Relaxed structures: Pm-3m RbHgF3(110) on R-3m CdCN2(01-12)

2 cells of RbHgF3(110) on 3 of CdCN2(01-12), with [1-10] along [20-2-1]; the film is strained by +0.8% and −4.5% in the plane and +2.2% along its normal. The learned potential PET-MAD placed the film on the substrate, for up to three pairs of terminations. DFT then relaxed up to 6 Å on each side of the interface, with the rest of the substrate held and the rest of the film rigid, and the same atoms of each slab alone.

The interface (21 C, 21 Cd, 42 F, 14 Hg, 42 N and 14 Rb atoms), relaxed in r2SCAN+rVV10:
154
Lattice="3.5329 5.2726 0 -7.0657 5.2726 0 0 0 56" pbc="T T F"
N -1.763 1.879 7.597
N -5.296 7.151 7.597
N -1.763 7.151 7.597
C -5.296 5.977 7.909
C -1.764 5.977 7.909
C 1.769 5.977 7.909
Cd -3.53 3.27 7.996
Cd 0.003 3.27 7.996
Cd -3.53 8.543 7.996
N -5.297 4.783 8.246
N -1.764 4.783 8.246
N 1.769 4.783 8.246
N -3.534 3.132 10.348
N -0.001 3.132 10.348
N -3.534 8.405 10.348
Cd -5.3 4.621 10.685
Cd -1.767 4.621 10.685
Cd 1.765 4.621 10.685
C 0 1.978 10.756
C -3.533 7.251 10.756
C 0 7.251 10.756
N 0.001 0.822 11.163
N -3.532 6.094 11.163
N 0.001 6.095 11.163
N -5.299 4.309 13.045
N -1.766 4.309 13.045
N 1.766 4.309 13.045
Cd 0 0.538 13.521
C -1.766 3.175 13.521
C 1.766 3.174 13.521
Cd -3.533 5.811 13.521
Cd 0 5.811 13.521
C -1.766 8.447 13.521
N -1.766 2.04 13.997
N -5.299 7.313 13.997
N -1.766 7.313 13.997
N 0 0.22 15.867
N -3.533 5.492 15.867
N 0 5.492 15.867
Cd -1.766 1.722 16.343
C -3.533 4.358 16.343
C 0 4.358 16.343
Cd -5.299 6.994 16.343
Cd -1.766 6.994 16.343
C -3.533 9.631 16.343
N -3.533 3.224 16.818
N 0 3.224 16.818
N -3.533 8.496 16.818
N -1.766 1.403 18.688
N -5.299 6.676 18.688
N -1.766 6.676 18.688
Cd -3.533 2.905 19.164
Cd 0 2.905 19.164
C -5.299 5.542 19.164
C -1.766 5.542 19.164
C 1.766 5.542 19.164
Cd -3.533 8.178 19.164
N -5.299 4.408 19.64
N -1.766 4.407 19.64
N 1.766 4.407 19.64
N -0.011 2.609 21.504
N -3.522 7.815 21.477
N 0.012 7.847 21.499
C 0.003 1.458 21.939
Cd -5.288 4.086 21.946
Cd -1.766 4.06 22.025
Cd 1.769 4.088 21.967
C -3.503 6.698 21.979
C -0.021 6.731 22.011
N 0.014 0.312 22.371
N -3.489 5.575 22.486
N -0.047 5.613 22.518
N 1.849 3.785 24.242
N -1.803 8.904 24.205
N -1.787 3.748 24.423
C -5.261 7.887 24.636
Cd -0.003 0.038 24.744
Cd -3.521 5.296 24.813
Cd 0.006 5.251 24.808
C -1.797 2.609 24.905
C -1.798 7.919 24.899
N -5.304 6.732 25.027
N -1.806 1.467 25.36
N -1.791 6.902 25.644
F 0.281 4.117 26.691
F -3.842 4.507 26.81
F -3.415 9.772 26.898
Hg -1.621 7.828 27.597
Hg 1.787 5.358 27.767
Rb -5.208 6.602 27.996
Rb -1.761 3.845 28.29
F 0.263 6.751 28.553
F -2.715 6.389 29.309
F -0.506 1.056 29.383
F -4.918 3.747 29.386
F 1.196 3.783 29.48
Hg -3.607 5.157 30.943
Hg 0.022 2.557 30.994
F -1.885 3.756 31.125
Rb -0.093 6.531 31.243
Rb -3.569 9.176 31.201
F -5.313 6.461 31.363
F -0.92 1.254 32.617
F -4.452 3.89 32.617
F 0.847 3.89 32.617
F -2.686 6.527 32.617
Rb -1.803 3.89 34.255
Hg 1.73 5.209 34.255
Rb -5.336 6.527 34.255
F -0.036 6.527 34.255
Hg -1.803 7.845 34.255
F -3.569 9.163 34.255
F -0.92 1.254 35.892
F -4.452 3.89 35.892
F 0.847 3.89 35.892
F -2.686 6.527 35.892
Hg -0.036 2.572 37.529
F -1.803 3.89 37.529
Hg -3.569 5.209 37.529
F -5.336 6.527 37.529
Rb -0.036 6.527 37.529
Rb -3.569 9.163 37.529
F -0.92 1.254 39.167
F -4.452 3.89 39.167
F 0.847 3.89 39.167
F -2.686 6.527 39.167
Rb -1.803 3.89 40.804
Hg 1.73 5.209 40.804
Rb -5.336 6.527 40.804
F -0.036 6.527 40.804
Hg -1.803 7.845 40.804
F -3.569 9.163 40.804
F -0.92 1.254 42.441
F -4.452 3.89 42.441
F 0.847 3.89 42.441
F -2.686 6.527 42.441
Rb 0.004 6.549 43.984
Rb -3.529 9.185 43.984
Hg -0.02 2.563 44.1
F -1.935 3.69 44.06
Hg -3.553 5.2 44.1
F -5.468 6.326 44.06
F 0.98 4.163 45.336
F -2.553 6.799 45.336
F -0.816 1.407 45.977
F -4.349 4.043 45.977
Rb -1.7 4.014 47.112
Rb -5.233 6.65 47.112
Hg 1.739 5.232 47.33
Hg -1.794 7.868 47.33
F 0.295 6.974 47.409
F -3.238 9.61 47.409
F 0.753 3.644 48.302
F -2.78 6.28 48.302

The strained slab of Pm-3m RbHgF3(110) alone (42 F, 14 Hg and 14 Rb atoms), relaxed in r2SCAN+rVV10:
70
Lattice="3.5329 5.2726 0 -7.0657 5.2726 0 0 0 35.84" pbc="T T F"
F 0.806 3.663 7.157
F -2.639 6.22 7.175
F -3.127 9.608 7.786
Hg 1.836 5.166 8.181
Rb -5.138 6.626 8.245
Hg -1.763 7.852 8.173
Rb -1.652 3.935 8.351
F 0.252 6.809 8.485
F -0.632 1.332 9.429
F -4.34 4.103 9.455
F 1.084 4.051 10.133
F -2.661 6.854 10.134
F -1.88 3.658 11.292
Hg 0.028 2.499 11.364
Hg -3.52 5.163 11.358
Rb 0.012 6.497 11.448
F -5.435 6.266 11.599
Rb -3.511 9.133 11.611
F -0.875 1.205 13.018
F -4.408 3.841 13.018
F 0.892 3.841 13.018
F -2.641 6.478 13.018
Rb -1.758 3.841 14.655
Hg 1.775 5.159 14.655
Rb -5.291 6.478 14.655
F 0.008 6.478 14.655
Hg -1.758 7.796 14.655
F -3.525 9.114 14.655
F -0.875 1.205 16.292
F -4.408 3.841 16.292
F 0.892 3.841 16.292
F -2.641 6.478 16.292
Hg 0.008 2.523 17.93
F -1.758 3.841 17.93
Hg -3.525 5.159 17.93
F -5.291 6.478 17.93
Rb 0.008 6.478 17.93
Rb -3.525 9.114 17.93
F -0.875 1.205 19.567
F -4.408 3.841 19.567
F 0.892 3.841 19.567
F -2.641 6.478 19.567
Rb -1.758 3.841 21.204
Hg 1.775 5.159 21.204
Rb -5.291 6.478 21.204
F 0.008 6.478 21.204
Hg -1.758 7.796 21.204
F -3.525 9.114 21.204
F -0.875 1.205 22.841
F -4.408 3.841 22.841
F 0.892 3.841 22.841
F -2.641 6.478 22.841
Rb 0.049 6.5 24.384
Rb -3.484 9.136 24.384
Hg 0.024 2.514 24.501
F -1.89 3.641 24.46
Hg -3.509 5.151 24.501
F -5.423 6.277 24.46
F 1.025 4.113 25.736
F -2.508 6.75 25.736
F -0.771 1.358 26.377
F -4.304 3.994 26.377
Rb -1.655 3.964 27.512
Rb -5.188 6.601 27.512
Hg 1.784 5.183 27.731
Hg -1.749 7.819 27.731
F 0.34 6.925 27.81
F -3.193 9.561 27.81
F 0.797 3.595 28.702
F -2.736 6.231 28.702
